Relaxed structures from a DFT study of interstitial H near the interface of amorphous SiO2 on amorphous InGaZnO4

They can include metastable forms and reference structures, such as a clean host or a free molecule. Learned potentials proposed many of the starting structures, and made any amorphous part.

A periodic cell (Ga20HIn20O150Si35Zn20, charge +1), relaxed in r2SCAN:
246
Lattice="11 0 0 0 11 0 0 0 26.3236" pbc="T T T"
O 6.885 4.553 -0.002
O 4.775 10.302 0.029
Si 9.323 10.081 0.11
O 7.631 9.974 0.171
O 9.771 0.56 0.408
O 6.729 1.895 0.379
O 1.557 7.482 0.5
Zn 8.854 2.157 0.606
O 4.644 3.758 0.555
Zn 0.459 5.794 0.603
Ga 6.289 0.163 0.731
O 2.171 2.526 0.727
O 2.126 10.454 0.804
In 5.405 5.804 0.937
O 9.556 6.04 1
O 6.659 7.465 1.147
O 10.004 9.05 1.189
In 8.644 7.578 1.926
Ga 0.924 8.72 1.912
Zn 2.993 3.896 1.994
In 1.904 1.016 2.199
O 9.043 3.246 2.176
O 1.062 4.745 2.204
O 6.061 10.791 2.49
O 4.306 5.409 2.68
Zn 4.625 9.387 2.72
O 2.709 8.463 2.83
Ga 10.686 3.624 2.869
O 10.953 7.481 3.089
O 0.74 10.257 3.132
O 6.005 2.855 3.158
O 0.444 2.023 3.316
O 3.518 10.939 3.329
O 3.141 2.546 3.445
Zn 7.863 2.497 3.476
Zn 3.664 6.999 3.748
O 8.161 8.556 3.692
Ga 5.562 4.52 3.794
O 7.023 5.64 3.917
Zn 0.795 5.916 3.923
Zn 7.407 10.3 3.874
In 5.039 1.219 4.01
O 8.557 0.839 4.236
Ga 2.248 9.856 4.154
O 5.138 8.222 4.256
O 10.358 4.535 4.507
In 10.644 0.624 4.66
In 9.963 8.19 4.802
O 2.421 6.146 4.937
Zn 6.832 7.41 4.886
Ga 2.564 2.226 5.178
O 6.159 10.896 5.281
O 1.756 0.575 5.391
In 8.4 4.947 5.391
O 4.771 4.598 5.455
O 7.285 3.159 5.579
O 2.664 9.021 5.705
O 10.591 9.852 5.768
O 4.268 1.909 5.92
O 8.601 6.966 5.87
Zn 5.025 9.321 5.967
O 0.2 7.007 6.104
O 10.106 1.873 6.313
O 1.869 3.573 6.276
Zn 10.874 3.665 6.337
Ga 3.16 4.993 6.289
In 7.922 1.247 6.362
Ga 1.903 7.539 6.512
Ga 5.635 3.512 6.737
O 6.212 7.942 6.932
In 2.001 10.501 7.248
O 9.45 4.776 7.299
O 3.031 6.405 7.444
Ga 10.003 6.633 7.506
O 8.173 10.506 7.466
O 6.142 1.837 7.626
Zn 10.043 9.836 7.641
O 4.252 10.156 7.574
Ga 4.514 0.977 7.663
O 6.592 4.911 7.668
O 4.004 3.916 7.906
Ga 7.518 8.831 7.872
O 2.754 1.274 8.206
O 1.577 8.63 8.172
Zn 10.366 1.67 8.339
Zn 5.651 6.611 8.349
O 9.216 8.132 8.292
O 0.325 0.007 8.458
O 8.492 2.221 8.471
Ga 2.399 3.043 8.458
Ga 7.965 4.03 8.602
O 0.563 3.257 8.751
O 0.358 6.165 8.78
Ga 6.832 1.464 9.424
In 2.28 6.97 9.395
O 4.352 7.634 9.489
O 6.836 9.093 9.582
O 5.043 0.717 9.704
Ga 10.773 4.68 9.657
In 4.756 9.618 9.725
Zn 4.843 4.128 9.829
O 6.62 3.297 9.943
O 8.937 4.903 9.935
Zn 0.93 9.659 9.963
O 3.14 3.048 10.255
O 6.264 6.094 10.421
O 3.467 5.574 10.585
O 2.845 10.131 10.739
O 10.308 10.333 10.831
O 7.671 0.703 10.895
In 8.37 9.608 10.864
In 3.164 1.136 10.974
O 1.377 8.019 11.077
Ga 7.915 5.859 11.207
O 0.532 4.981 11.323
Ga 4.768 6.744 11.306
O 9.766 2.537 11.407
Zn 2.36 4.277 11.531
O 8.957 7.313 11.642
Ga 10.569 0.909 11.781
In 7.733 2.704 11.798
O 1.272 1.602 11.942
O 4.746 8.505 12.04
In 0.126 6.918 12.325
O 5.716 2.549 12.43
Zn 10.561 3.85 12.605
O 7.608 4.677 12.595
In 2.681 8.946 12.698
O 7.553 9.47 12.784
O 3.605 1.144 13.076
O 4.563 5.734 13.083
O 9.923 0.076 13.374
O 2.173 6.885 13.377
O 2.45 4.183 13.471
Zn 8.499 7.909 13.53
Ga 5.749 9.206 13.506
Zn 7.905 0.238 13.558
Si 5.106 1.546 13.59
O 10.229 5.512 13.637
O 5.927 0.139 13.672
O 10.392 8.407 13.67
O 1.365 10.179 13.746
In 5.948 4.232 13.895
Si 3.103 5.649 13.881
In 1.872 2.037 13.958
O 8.201 2.112 13.988
O 10.843 2.699 14.142
Si 10.825 9.904 14.109
O 6.634 7.771 14.397
O 4.074 9.236 14.506
O 5.106 2.517 14.867
Si 9.443 2.553 14.957
Si 9.74 5.459 15.173
O 8.637 6.652 15.402
O 9.068 4.033 15.526
O 6.329 5.311 15.546
O 3.395 5.706 15.482
Si 6.988 6.741 15.611
O 10.36 10.043 15.675
O 2.081 2.031 15.95
O 0.013 5.698 16.13
Si 4.037 9.71 16.063
O 9.678 1.554 16.208
O 5.34 10.648 16.299
O 2.713 10.52 16.496
O 7.886 10.735 16.494
Si 9.492 0.005 16.628
Si 3.554 5.203 17.004
O 6.645 7.418 17.041
Si 2.415 1.002 17.103
O 4.388 3.828 17.076
O 4.219 8.493 17.098
Si 6.516 0.166 17.242
O 6.341 1.8 17.403
O 2.075 4.977 17.631
Si 0.551 5.53 17.625
Si 4.922 2.504 17.709
Si 5.26 7.535 17.87
O 3.765 1.445 17.954
O 4.43 6.156 17.983
O 1.262 0.951 18.228
O 9.927 10.752 18.157
O 0.542 7.013 18.287
O 10.581 4.546 18.482
O 6.446 10.59 18.753
Si 10.905 0.694 19.04
O 10.056 2.057 19.283
O 5.742 8.105 19.319
O 5.426 3.1 19.361
H 6.343 2.82 19.517
O 2.599 8.138 19.595
Si 10.345 3.567 19.744
Si 1.167 7.385 19.714
Si 5.867 9.622 19.912
O 3.14 3.917 20.34
O 4.342 9.987 20.34
O 0.258 0.005 20.447
O 1.422 6.005 20.513
O 0.178 8.361 20.54
O 0.669 3.502 20.66
Si 4.681 3.88 20.711
O 9.113 4.094 20.684
O 5.238 5.374 20.844
Si 3.327 8.849 20.865
Si 1.807 4.547 21.042
Si 0.604 9.715 21.343
O 6.736 9.786 21.253
O 4.054 7.673 21.737
O 2.18 9.6 21.715
O 5.027 2.961 21.963
Si 5.027 6.435 22.077
Si 8.85 3.962 22.282
O 6.508 6.953 22.377
O 7.565 3.007 22.502
O 2.018 4.683 22.625
O 10.829 9.825 22.731
O 8.913 8.033 22.846
Si 6.761 10.343 22.795
O 6.082 0.816 22.891
Si 6.148 2.409 23.015
O 10.188 3.429 23.002
O 8.542 5.402 23.001
O 8.336 10.595 23.118
Si 7.864 6.877 23.221
O 4.411 5.556 23.316
Si 9.442 9.465 23.43
O 6.089 9.325 23.825
Si 2.947 5.066 23.883
O 5.785 2.919 24.5
Si 10.582 3.442 24.586
O 2.375 6.369 24.668
O 0.755 2.358 24.82
O 2.979 3.71 24.777
O 7.569 6.907 24.821
O 9.705 9.398 25.009
O 3.014 0.939 25.12
O 2.844 9.095 25.067
O 10.916 4.934 25.175
O 9.139 3.171 25.318
Si 2.263 2.379 25.436
In 8.711 5.269 25.655
Si 2.756 7.581 25.691
In 6.186 8.456 25.655
Si 3.169 10.485 25.889
Si 5.953 3.22 26.093
O 4.308 7.27 26.171

A periodic cell (Ga20HIn20O150Si35Zn20, charge +1), relaxed in r2SCAN:
246
Lattice="11 0 0 0 11 0 0 0 26.3236" pbc="T T T"
O 6.861 4.545 0.021
O 4.763 10.318 0.018
Si 9.311 10.085 0.096
O 7.62 9.979 0.177
O 9.761 0.571 0.353
O 6.711 1.895 0.395
O 1.555 7.499 0.533
Zn 8.829 2.151 0.598
O 4.615 3.76 0.562
Zn 0.475 5.806 0.603
Ga 6.271 0.161 0.735
O 2.133 2.524 0.719
O 2.121 10.455 0.815
In 5.402 5.809 0.962
O 9.584 6.037 1.051
O 6.715 7.432 1.121
O 10.003 9.069 1.181
Ga 0.924 8.74 1.93
Zn 2.982 3.897 1.992
In 8.677 7.593 1.959
In 1.899 1.024 2.206
O 9.037 3.248 2.157
O 1.062 4.75 2.2
O 6.05 10.784 2.492
O 4.3 5.415 2.691
Zn 4.609 9.395 2.743
Ga 10.678 3.632 2.862
O 2.7 8.475 2.85
O 10.935 7.501 3.102
O 0.734 10.272 3.139
O 6 2.861 3.152
O 0.431 2.03 3.312
O 3.51 10.95 3.337
O 3.132 2.551 3.441
Zn 7.862 2.511 3.479
O 8.159 8.568 3.708
Ga 5.561 4.523 3.801
Zn 3.653 7.005 3.762
O 7.022 5.644 3.918
Zn 0.78 5.926 3.929
Zn 7.401 10.309 3.88
In 5.039 1.226 4.012
O 8.555 0.847 4.232
Ga 2.238 9.875 4.174
O 5.135 8.22 4.26
O 10.347 4.542 4.498
In 10.64 0.631 4.663
In 9.956 8.201 4.83
O 2.41 6.145 4.937
Zn 6.828 7.411 4.897
Ga 2.566 2.229 5.18
O 6.15 10.897 5.28
O 1.757 0.578 5.393
In 8.393 4.953 5.404
O 4.77 4.602 5.458
O 7.285 3.159 5.566
O 2.66 9.021 5.713
O 10.611 9.86 5.779
O 4.27 1.914 5.918
O 8.594 6.97 5.878
Zn 5.025 9.318 5.973
O 0.197 7.006 6.112
O 10.112 1.88 6.31
O 1.868 3.576 6.27
Zn 10.877 3.671 6.333
Ga 3.156 4.995 6.289
In 7.929 1.254 6.366
Ga 1.899 7.542 6.523
Ga 5.632 3.512 6.74
O 6.213 7.939 6.933
O 9.459 4.777 7.297
In 2 10.5 7.257
O 3.026 6.404 7.444
O 8.18 10.495 7.44
Ga 10.013 6.629 7.523
O 6.145 1.836 7.618
O 4.252 10.15 7.575
Ga 4.519 0.97 7.664
O 6.608 4.911 7.654
Zn 10.048 9.841 7.653
O 4.009 3.917 7.906
Ga 7.524 8.827 7.868
O 2.759 1.274 8.195
O 1.579 8.627 8.183
Zn 10.374 1.672 8.342
O 9.224 8.133 8.295
Zn 5.671 6.603 8.36
O 0.329 0.01 8.468
O 8.499 2.217 8.455
Ga 2.408 3.041 8.462
Ga 7.971 4.025 8.603
O 0.572 3.255 8.747
O 0.368 6.161 8.79
Ga 6.833 1.461 9.418
In 2.297 6.96 9.402
O 4.365 7.623 9.488
O 6.847 9.088 9.578
O 5.048 0.71 9.691
Ga 10.786 4.672 9.664
In 4.767 9.607 9.729
Zn 4.853 4.11 9.841
O 6.635 3.296 9.929
O 8.951 4.891 9.934
Zn 0.945 9.642 9.976
O 3.149 3.034 10.253
O 6.285 6.09 10.421
O 3.486 5.558 10.584
O 2.857 10.116 10.736
O 10.327 10.313 10.841
O 7.691 0.691 10.864
In 8.381 9.604 10.864
In 3.167 1.122 10.974
O 1.402 7.998 11.09
Ga 7.931 5.843 11.213
O 0.551 4.964 11.326
Ga 4.785 6.73 11.311
O 9.785 2.514 11.408
Zn 2.381 4.264 11.535
O 8.976 7.294 11.644
Ga 10.591 0.888 11.794
In 7.753 2.677 11.799
O 1.287 1.592 11.957
O 4.768 8.492 12.037
In 0.147 6.896 12.334
O 5.73 2.507 12.364
Zn 10.598 3.816 12.607
O 7.617 4.651 12.59
In 2.705 8.924 12.714
O 7.576 9.462 12.784
O 3.621 1.107 13.061
O 4.579 5.719 13.08
O 9.94 0.055 13.383
O 2.192 6.861 13.397
Si 5.126 1.531 13.547
O 2.466 4.162 13.468
Zn 8.519 7.898 13.525
Ga 5.772 9.193 13.509
Zn 7.923 0.216 13.605
O 10.234 5.483 13.626
O 5.947 0.125 13.658
O 10.412 8.383 13.675
O 1.381 10.155 13.751
In 5.964 4.217 13.892
Si 3.126 5.621 13.893
In 1.913 2.019 13.979
O 8.23 2.096 13.996
Si 10.841 9.88 14.115
O 10.873 2.677 14.152
O 6.673 7.763 14.404
O 4.1 9.204 14.504
O 5.115 2.525 14.798
Si 9.473 2.531 14.967
Si 9.761 5.437 15.166
O 8.671 6.632 15.419
O 9.103 4.011 15.545
O 6.36 5.301 15.539
O 3.432 5.645 15.489
Si 7.019 6.728 15.618
O 10.364 10.014 15.678
O 2.12 2.016 15.968
O 0.058 5.671 16.099
Si 4.074 9.684 16.064
O 9.716 1.532 16.219
O 5.379 10.613 16.28
O 2.754 10.503 16.489
O 7.898 10.738 16.504
Si 9.502 10.982 16.629
Si 3.619 5.124 17.009
Si 2.498 0.988 17.115
O 4.409 3.74 17.085
O 6.679 7.396 17.052
O 4.244 8.46 17.095
Si 6.515 0.179 17.25
O 6.343 1.787 17.42
O 2.114 4.967 17.64
Si 0.608 5.532 17.586
Si 4.976 2.514 17.934
Si 5.283 7.501 17.87
O 3.806 1.404 18.002
O 4.475 6.112 17.976
O 1.308 0.908 18.216
O 9.954 10.709 18.157
O 0.53 7.001 18.262
O 10.615 4.537 18.458
O 6.446 10.539 18.741
Si 10.962 0.629 19.014
O 10.124 2.021 19.246
O 5.745 8.068 19.33
O 5.358 3.075 19.433
O 2.574 8.116 19.576
Si 10.467 3.505 19.656
Si 1.129 7.397 19.696
Si 5.859 9.597 19.904
H 8.201 3.948 20.111
O 4.33 9.944 20.34
O 3.08 3.997 20.433
O 0.287 0.016 20.459
O 1.316 6.036 20.543
O 0.137 8.394 20.491
O 9.037 3.976 20.61
Si 4.661 3.813 20.676
O 0.594 3.566 20.761
O 5.271 5.304 20.888
Si 3.315 8.805 20.853
Si 1.769 4.617 21.116
Si 0.599 9.706 21.341
O 6.716 9.773 21.257
O 4.014 7.608 21.712
O 2.167 9.545 21.717
O 4.887 2.954 22.029
Si 5.003 6.384 22.071
Si 8.757 3.929 22.358
O 6.459 6.966 22.403
O 7.46 3.019 22.462
O 1.911 4.764 22.702
O 10.815 9.818 22.724
O 8.527 5.436 22.837
O 8.881 8.047 22.823
Si 6.748 10.341 22.79
O 6.046 0.802 22.905
Si 6.033 2.396 23.012
O 10.122 3.409 22.983
O 8.327 10.615 23.098
Si 7.839 6.887 23.195
O 4.376 5.549 23.338
Si 9.42 9.473 23.415
O 6.116 9.314 23.84
Si 2.925 5.067 23.919
O 5.771 2.908 24.518
Si 10.546 3.454 24.584
O 0.719 2.373 24.799
O 2.96 3.686 24.771
O 2.378 6.344 24.759
O 7.593 6.854 24.799
O 9.67 9.384 24.996
O 2.972 0.929 25.111
O 2.834 9.088 25.08
O 10.869 4.948 25.162
O 9.094 3.185 25.297
Si 2.228 2.37 25.43
In 8.693 5.276 25.742
Si 2.763 7.589 25.735
In 6.206 8.447 25.663
Si 3.155 10.486 25.893
Si 5.926 3.215 26.109
O 4.319 7.298 26.216

A periodic cell (Ga20HIn20O150Si35Zn20, charge +1), relaxed in r2SCAN:
246
Lattice="11 0 0 0 11 0 0 0 26.3236" pbc="T T T"
O 6.881 4.553 0.032
Si 9.33 10.098 0.121
O 4.742 10.294 0.125
O 7.635 9.98 0.186
O 6.725 1.9 0.44
O 9.77 0.565 0.491
O 1.562 7.475 0.544
Zn 8.844 2.162 0.639
O 4.643 3.76 0.609
Zn 0.46 5.79 0.606
Ga 6.291 0.161 0.754
O 2.155 2.503 0.759
O 2.082 10.417 0.84
In 5.42 5.813 0.958
O 9.557 6.029 1.03
O 6.657 7.488 1.186
O 10.017 9.044 1.179
In 8.654 7.589 1.929
Ga 0.939 8.748 1.907
Zn 3.023 3.884 1.989
In 1.901 1.008 2.224
O 9.079 3.237 2.22
O 1.088 4.743 2.217
O 6.081 10.798 2.523
O 4.331 5.421 2.711
Zn 4.633 9.393 2.7
Ga 10.72 3.624 2.898
O 2.728 8.47 2.853
O 10.979 7.502 3.107
O 6.042 2.86 3.201
O 0.75 10.266 3.172
O 3.525 10.945 3.345
O 0.498 2.045 3.4
Zn 7.893 2.484 3.501
O 3.185 2.556 3.464
O 8.188 8.557 3.714
Ga 5.585 4.529 3.81
Zn 3.692 7.01 3.76
O 7.049 5.647 3.943
Zn 0.834 5.932 3.898
Zn 7.422 10.297 3.896
In 5.054 1.221 4.017
Ga 2.268 9.847 4.172
O 8.582 0.83 4.268
O 5.161 8.242 4.265
O 10.393 4.553 4.532
In 10.666 0.616 4.699
In 9.99 8.187 4.821
Zn 6.853 7.42 4.889
O 2.439 6.159 4.954
Ga 2.582 2.229 5.179
O 6.178 10.913 5.312
O 1.787 0.581 5.434
In 8.433 4.957 5.396
O 4.801 4.607 5.475
O 7.315 3.168 5.628
O 2.7 9.023 5.731
O 10.644 9.837 5.798
O 4.29 1.913 5.945
O 8.624 6.976 5.911
Zn 5.039 9.327 5.974
O 0.217 7.011 6.144
O 10.112 1.885 6.336
O 1.901 3.568 6.307
Zn 10.898 3.671 6.343
Ga 3.186 4.999 6.291
In 7.926 1.24 6.381
Ga 1.926 7.537 6.521
Ga 5.666 3.515 6.751
O 6.23 7.948 6.936
O 9.46 4.769 7.316
In 2.048 10.502 7.27
O 8.23 10.489 7.442
O 3.051 6.401 7.459
Ga 10.02 6.63 7.539
O 4.29 10.167 7.603
Ga 4.559 0.985 7.664
O 6.175 1.848 7.681
O 6.604 4.91 7.71
Zn 10.091 9.825 7.668
O 4.033 3.915 7.912
Ga 7.546 8.837 7.855
O 1.603 8.629 8.198
O 2.814 1.268 8.289
Zn 10.393 1.666 8.334
Zn 5.672 6.623 8.347
Ga 2.42 3.053 8.44
O 9.23 8.129 8.351
O 0.374 0.02 8.464
O 8.518 2.197 8.541
Ga 8.002 4.023 8.6
O 0.586 3.251 8.749
O 0.373 6.154 8.814
In 2.302 6.954 9.405
Ga 6.877 1.465 9.515
O 4.369 7.655 9.486
O 6.867 9.143 9.564
Ga 10.814 4.653 9.698
O 5.11 0.713 9.777
Zn 4.87 4.126 9.8
In 4.791 9.627 9.756
O 8.972 4.897 9.944
O 6.655 3.316 9.981
Zn 0.969 9.636 9.958
O 3.15 3.073 10.253
O 6.322 6.177 10.411
O 3.541 5.576 10.57
O 10.3 10.29 10.748
In 8.442 9.421 10.847
O 2.864 10.122 10.758
In 3.139 1.14 10.879
O 7.756 0.75 11.039
O 1.42 8.013 11.107
Ga 7.971 5.917 11.16
O 0.622 4.983 11.328
Ga 4.8 6.786 11.282
O 9.873 2.606 11.39
Zn 2.48 4.291 11.583
O 9.028 7.342 11.632
Ga 10.515 0.892 11.654
In 7.847 2.833 11.794
O 1.258 1.462 11.896
O 4.769 8.531 12.037
In 0.197 6.888 12.358
O 5.75 2.661 12.455
O 7.652 4.784 12.578
Zn 10.844 3.787 12.672
In 2.698 8.966 12.716
O 7.549 9.394 12.751
O 3.64 1.197 12.998
O 4.559 5.825 13.087
Zn 7.902 0.277 13.217
O 9.921 0.063 13.279
Si 5.144 1.532 13.473
O 2.451 4.262 13.479
O 2.186 6.965 13.462
Ga 5.765 9.189 13.524
O 5.95 0.145 13.593
O 10.304 5.472 13.632
Zn 8.529 7.898 13.578
O 10.438 8.415 13.651
In 5.968 4.382 13.773
O 1.344 10.261 13.832
O 8.216 2.109 13.903
Si 3.101 5.69 13.926
In 1.745 1.517 13.964
Si 10.768 9.924 14.105
O 10.887 2.587 14.174
O 6.626 7.782 14.463
O 4.053 9.275 14.488
O 5.216 2.491 14.819
Si 9.436 2.511 14.918
Si 9.771 5.424 15.155
O 8.653 6.625 15.333
O 9.075 4.003 15.456
O 6.36 5.268 15.514
O 3.449 5.684 15.514
Si 7.008 6.708 15.633
O 10.231 10.049 15.638
H 5.598 2.218 15.676
O 2.304 1.868 15.845
Si 4.029 9.654 16.085
O 9.591 1.537 16.192
O 0.002 5.655 16.154
O 5.301 10.637 16.273
O 2.704 10.4 16.619
O 7.806 10.732 16.593
Si 9.403 0 16.652
Si 3.571 5.128 17.035
O 4.298 8.386 17.026
Si 2.456 0.942 17.132
O 4.334 3.712 17.085
O 6.709 7.303 17.1
Si 6.418 0.184 17.287
O 6.176 1.812 17.315
O 2.072 4.962 17.639
Si 0.54 5.482 17.656
Si 5.296 7.458 17.892
Si 4.859 2.525 18.023
O 4.466 6.08 18.006
O 1.167 1.026 18.089
O 3.713 1.391 18.081
O 9.911 10.738 18.154
O 0.489 6.963 18.312
O 10.584 4.481 18.501
O 6.302 10.628 18.793
Si 10.899 0.7 19.012
O 10.029 2.027 19.332
O 5.73 8.105 19.319
O 5.32 3.067 19.467
O 2.533 8.046 19.637
Si 10.331 3.538 19.794
Si 1.07 7.348 19.756
Si 5.78 9.617 19.943
O 3.113 4.067 20.448
O 4.245 9.918 20.364
O 0.377 10.997 20.372
O 0.086 8.382 20.514
O 1.235 5.998 20.619
O 0.659 3.464 20.705
Si 4.683 3.858 20.719
O 9.111 4.1 20.724
O 5.304 5.344 20.907
Si 3.263 8.76 20.905
Si 1.743 4.561 21.127
Si 0.568 9.713 21.32
O 6.646 9.784 21.286
O 4.025 7.608 21.763
O 2.112 9.49 21.771
O 4.916 3.007 22.068
Si 5.02 6.386 22.115
Si 8.804 3.959 22.308
O 6.468 6.974 22.475
O 7.506 3.037 22.553
O 1.919 4.691 22.721
O 10.737 9.913 22.665
Si 6.679 10.364 22.821
O 6.014 0.836 22.908
O 8.889 8.053 22.881
Si 6.077 2.433 23.034
O 10.138 3.41 23.037
O 8.531 5.41 23.043
O 8.255 10.605 23.148
Si 7.854 6.885 23.259
O 4.378 5.534 23.364
Si 9.397 9.508 23.425
Si 2.922 5.039 23.926
O 6.009 9.366 23.878
O 5.764 2.895 24.557
Si 10.561 3.428 24.607
O 2.368 6.332 24.749
O 2.967 3.68 24.823
O 0.73 2.34 24.851
O 7.588 6.927 24.87
O 9.722 9.473 25
O 2.84 9.075 25.106
O 2.985 0.908 25.166
O 10.902 4.92 25.199
O 9.126 3.165 25.361
Si 2.239 2.355 25.462
In 8.71 5.266 25.671
Si 2.76 7.561 25.732
In 6.187 8.454 25.671
Si 3.147 10.461 25.933
Si 5.946 3.217 26.13
O 4.316 7.272 26.212

A periodic cell (Ga20HIn20O150Si35Zn20, charge -1), relaxed in r2SCAN:
246
Lattice="11 0 0 0 11 0 0 0 26.3236" pbc="T T T"
Si 9.332 10.123 0.142
O 4.739 10.245 0.138
O 7.643 9.95 0.192
O 6.734 1.888 0.384
O 4.689 3.727 0.544
O 1.577 7.436 0.517
Zn 8.791 2.169 0.649
Zn 0.479 5.742 0.56
Ga 6.292 0.16 0.699
O 9.726 0.556 0.67
O 2.186 2.469 0.722
O 2.069 10.375 0.807
In 5.463 5.728 0.894
O 9.568 5.981 0.951
O 10.043 8.996 1.109
O 6.677 7.42 1.174
Ga 0.947 8.724 1.848
Zn 3.066 3.843 1.926
In 8.683 7.538 1.866
In 1.886 0.985 2.181
O 9.053 3.259 2.232
O 1.098 4.714 2.191
O 6.079 10.798 2.48
Zn 4.637 9.379 2.635
O 4.338 5.389 2.662
O 2.735 8.445 2.812
Ga 10.714 3.616 2.865
O 10.983 7.473 3.059
O 0.742 10.231 3.14
O 6.026 2.835 3.183
O 0.48 2.022 3.345
O 3.517 10.921 3.297
O 3.17 2.53 3.429
Zn 7.878 2.475 3.492
O 8.199 8.544 3.638
Zn 3.706 6.982 3.705
Ga 5.576 4.506 3.779
Zn 7.423 10.281 3.835
O 7.037 5.625 3.913
Zn 0.852 5.912 3.856
In 5.043 1.192 3.986
Ga 2.27 9.818 4.124
O 8.572 0.815 4.247
O 5.162 8.231 4.228
O 10.403 4.544 4.506
In 10.66 0.605 4.652
Zn 6.86 7.415 4.83
In 9.991 8.179 4.762
O 2.45 6.151 4.922
Ga 2.571 2.213 5.149
O 6.185 10.884 5.269
O 1.767 0.563 5.389
O 4.788 4.585 5.446
In 8.434 4.945 5.356
O 7.317 3.161 5.594
O 2.673 9.013 5.694
O 8.615 6.968 5.838
O 10.573 9.839 5.766
O 4.271 1.884 5.904
Zn 5.05 9.315 5.946
O 0.214 7.011 6.095
In 7.934 1.23 6.35
O 10.127 1.867 6.303
O 1.891 3.561 6.271
Zn 10.89 3.661 6.315
Ga 3.178 4.987 6.27
Ga 1.921 7.526 6.494
Ga 5.662 3.515 6.728
O 6.224 7.943 6.931
In 2.013 10.493 7.235
O 9.462 4.778 7.282
O 3.037 6.39 7.438
Ga 10.014 6.633 7.486
O 8.173 10.514 7.501
Ga 4.521 0.971 7.641
O 6.152 1.831 7.605
Zn 10.046 9.828 7.638
O 4.263 10.148 7.557
O 6.599 4.923 7.663
O 4.025 3.907 7.894
Ga 7.523 8.829 7.879
O 2.763 1.268 8.209
O 1.589 8.625 8.162
Zn 10.379 1.668 8.323
Zn 5.653 6.611 8.343
O 9.222 8.122 8.28
O 0.335 0.001 8.448
Ga 2.409 3.045 8.429
O 8.508 2.227 8.451
Ga 7.978 4.035 8.582
O 0.571 3.26 8.742
O 0.366 6.162 8.77
Ga 6.845 1.464 9.397
In 2.283 6.974 9.39
O 4.356 7.634 9.482
O 6.844 9.071 9.595
O 5.053 0.712 9.678
Ga 10.776 4.682 9.652
In 4.765 9.615 9.722
Zn 4.854 4.119 9.828
O 6.638 3.298 9.912
O 8.941 4.918 9.916
Zn 0.934 9.66 9.964
O 3.138 3.057 10.234
O 6.256 6.083 10.428
O 3.462 5.577 10.574
O 2.846 10.126 10.723
O 10.309 10.338 10.82
O 7.685 0.698 10.855
In 3.152 1.137 10.931
In 8.367 9.617 10.886
O 1.377 8.019 11.08
Ga 7.914 5.853 11.203
O 0.518 4.986 11.324
Ga 4.761 6.74 11.316
O 9.764 2.549 11.402
Zn 2.353 4.28 11.515
O 8.952 7.305 11.653
Ga 10.561 0.916 11.778
In 7.729 2.682 11.791
O 1.266 1.603 11.919
O 4.746 8.506 12.038
O 5.703 2.526 12.327
In 0.134 6.92 12.345
Zn 10.546 3.865 12.62
O 7.613 4.661 12.583
In 2.684 8.955 12.72
O 7.56 9.474 12.805
O 3.597 1.124 13.018
O 4.556 5.73 13.074
O 9.909 0.078 13.36
O 2.433 4.187 13.442
O 2.177 6.885 13.382
Si 5.098 1.552 13.511
Zn 8.493 7.898 13.547
Ga 5.739 9.213 13.522
O 5.918 0.146 13.628
Zn 7.895 0.227 13.635
O 10.244 5.526 13.67
O 10.387 8.414 13.667
O 1.346 10.188 13.745
In 1.88 2.036 13.938
In 5.954 4.236 13.893
Si 3.099 5.636 13.891
O 8.194 2.111 13.979
O 10.832 2.691 14.131
Si 10.805 9.914 14.115
O 6.624 7.777 14.397
O 4.062 9.243 14.506
O 5.093 2.546 14.759
Si 9.434 2.555 14.956
Si 9.732 5.468 15.206
O 8.625 6.667 15.408
O 9.049 4.036 15.507
O 6.333 5.323 15.532
O 3.389 5.663 15.481
Si 6.97 6.757 15.629
O 10.306 10.05 15.667
O 2.165 2.083 15.898
Si 4.034 9.731 16.075
O 9.673 1.558 16.2
O 10.975 5.685 16.194
O 5.366 10.623 16.271
O 2.719 10.571 16.472
O 7.867 10.763 16.548
Si 9.47 0.018 16.657
Si 3.564 5.141 17.016
O 6.609 7.44 17.044
Si 2.469 1.072 17.086
O 4.388 3.775 17.051
O 4.178 8.505 17.105
Si 6.47 0.212 17.28
O 6.295 1.817 17.389
O 2.066 4.96 17.628
Si 0.541 5.493 17.688
Si 4.951 2.568 17.943
Si 5.22 7.545 17.889
O 3.773 1.453 17.984
O 4.416 6.153 17.957
O 1.222 1.069 18.107
O 9.962 10.762 18.163
O 0.517 6.975 18.352
O 10.585 4.501 18.545
O 6.357 10.585 18.768
Si 10.952 0.731 19.015
O 10.055 2.036 19.347
O 5.695 8.124 19.332
O 5.331 3.129 19.408
O 2.558 8.024 19.709
Si 10.321 3.546 19.836
Si 1.086 7.349 19.807
Si 5.778 9.647 19.949
O 0.464 0.005 20.349
O 3.093 4.053 20.361
O 4.231 9.948 20.356
O 0.107 8.398 20.557
O 0.652 3.463 20.741
Si 4.668 3.848 20.686
O 1.219 5.99 20.656
O 9.097 4.095 20.761
O 5.228 5.369 20.868
Si 3.298 8.772 20.954
Si 1.769 4.545 21.112
Si 0.595 9.745 21.336
O 6.607 9.82 21.314
H 6.872 1.8 21.536
O 4.115 7.659 21.816
O 2.127 9.485 21.822
O 4.857 3.022 22.044
Si 5.082 6.382 22.111
Si 8.832 4.079 22.37
O 6.586 6.871 22.405
O 10.712 10.05 22.628
O 2.012 4.669 22.695
Si 6.181 2.32 22.786
O 7.449 3.499 22.891
O 8.884 8.212 22.881
Si 6.601 10.376 22.873
O 10.155 3.407 23.042
O 8.854 5.614 23.018
O 5.783 0.714 23.207
Si 7.946 6.961 23.235
O 8.183 10.72 23.164
O 4.449 5.566 23.391
Si 9.37 9.67 23.41
O 6.091 9.193 23.846
Si 3.002 5.009 23.907
O 5.722 2.801 24.44
Si 10.619 3.386 24.594
O 2.409 6.287 24.738
O 0.781 2.283 24.805
O 2.999 3.654 24.808
O 7.654 6.939 24.847
O 9.758 9.665 24.975
O 2.861 9.028 25.089
O 3.005 0.858 25.151
O 10.98 4.874 25.175
Si 2.287 2.319 25.42
O 9.218 3.121 25.394
In 8.738 5.224 25.56
Si 2.79 7.514 25.718
In 6.215 8.399 25.674
Si 3.158 10.416 25.912
Si 5.949 3.17 25.953
O 6.903 4.509 26.224
O 4.333 7.238 26.23
